Relaxed surfaces of AlCu2O4 (Fd-3m)

Miller indices refer to the conventional cell with roughly a = 8.1 Å. A slab's termination, or an adsorbate's site, needn't be the most stable one. Unless it was free, the lattice is the bulk crystal's, which may come from another functional.

A (100) slab (12 Al, 24 Cu and 48 O atoms, net moment 27.5 μB), relaxed in r2SCAN:
84
Lattice="8.1519 0 0 0 8.1519 0 0 0 26.3679" pbc="T T F"
O 0.169 2.11 7.454
O 5.945 8.08 7.454
Cu 8.105 4.056 7.836
Cu 6.161 6.134 7.836
O 2.2 0.059 7.901
Cu 4.096 0.073 7.854
Cu 2.018 1.965 7.854
O 3.914 1.979 7.901
O 6.145 4.198 7.894
O 8.121 5.992 7.894
O 1.848 3.784 8.037
O 4.266 6.406 8.037
Al 7.133 1.019 8.126
Al 5.011 3.143 8.766
Al 1.103 7.047 8.766
O 8.039 0.123 9.428
O 6.227 1.915 9.428
O 4.02 4.115 9.95
O 2.094 6.075 9.95
Cu 2.015 4.026 9.998
Cu 4.098 6.164 9.998
Cu 0.05 2.07 10.207
O 0.063 3.992 10.181
O 6.051 6.198 10.181
Cu 6.064 8.119 10.207
O 1.986 2.063 10.255
O 4.128 8.127 10.255
Al 7.133 5.095 11.062
Al 3.057 1.019 11.2
O 6.05 3.965 11.943
O 0.064 6.225 11.943
O 2.104 4.113 12.123
Cu 4.093 4.07 12.072
Cu 2.021 6.12 12.072
O 4.01 6.077 12.123
Cu 8.136 0.003 12.248
Cu 6.13 2.035 12.248
O 4.143 2.077 12.191
O 1.971 8.113 12.191
O 6.168 0.083 12.305
O 8.098 1.955 12.305
Al 1.049 3.057 13.184
Al 5.065 7.133 13.184
Cu 6.13 4.079 14.12
O 8.098 4.159 14.063
O 6.168 6.03 14.063
Cu 8.136 6.111 14.12
O 4.01 0.037 14.245
O 2.104 2.001 14.245
O 4.143 4.037 14.177
O 1.971 6.153 14.177
Cu 4.093 2.044 14.296
Cu 2.021 8.146 14.296
O 6.05 2.149 14.425
O 0.064 8.041 14.425
Al 3.057 5.095 15.168
Al 7.133 1.019 15.306
O 1.986 4.051 16.113
O 4.128 6.139 16.113
O 0.063 2.122 16.187
Cu 0.05 4.043 16.161
Cu 6.064 6.146 16.161
O 6.051 8.068 16.187
O 2.094 0.039 16.418
O 4.02 1.999 16.418
Cu 2.015 2.088 16.37
Cu 4.098 8.102 16.37
O 6.227 4.199 16.94
O 8.039 5.991 16.94
Al 5.011 2.971 17.602
Al 1.103 7.219 17.602
Al 7.133 5.095 18.242
O 1.848 2.33 18.331
O 4.266 7.86 18.331
O 8.121 0.122 18.474
O 6.145 1.916 18.474
Cu 8.105 2.058 18.532
Cu 2.018 4.149 18.514
O 3.914 4.135 18.467
Cu 4.096 6.041 18.514
O 2.2 6.055 18.467
Cu 6.161 8.132 18.532
O 0.169 4.004 18.914
O 5.945 6.186 18.914

A (100) slab (6 Al, 12 Cu and 24 O atoms, net moment 12.8 μB), relaxed in r2SCAN with the first 14 atoms held:
42
Lattice="5.7643 0 0 0 5.7643 0 0 0 25.3662" pbc="T T F"
Al 1.441 2.882 11.146
O 4.323 1.417 12.148
O 4.323 4.348 12.148
Cu 0 0 12.165
Cu 2.882 0 12.165
O 1.441 1.417 12.182
O 1.441 4.348 12.182
Al 4.323 2.882 13.184
O 0.024 0 14.186
O 2.858 0 14.186
Cu 1.441 1.441 14.203
O 0.024 2.882 14.22
O 2.858 2.882 14.22
Cu 1.441 4.323 14.203
O 4.323 1.623 7.32
O 4.323 4.141 7.32
Cu 0.025 2.882 7.485
Cu 2.857 2.882 7.485
O 1.441 1.569 7.596
O 1.441 4.195 7.596
Al 4.323 0 7.961
Al 1.441 0 8.456
O 3.054 0 9.282
O 5.592 0 9.282
Cu 4.323 1.538 10.052
Cu 4.323 4.227 10.052
O 2.925 2.882 10.153
O 5.722 2.882 10.153
Al 4.323 0 15.183
O 4.323 1.524 16.069
O 4.323 4.24 16.069
O 1.441 1.492 16.289
Cu 2.914 2.882 16.252
Cu 5.732 2.882 16.252
O 1.441 4.272 16.289
Al 1.441 0 17.385
O 3.155 2.882 18.211
O 5.492 2.882 18.211
O 3.016 0 18.278
O 5.63 0 18.278
Cu 4.323 1.417 18.309
Cu 4.323 4.348 18.309
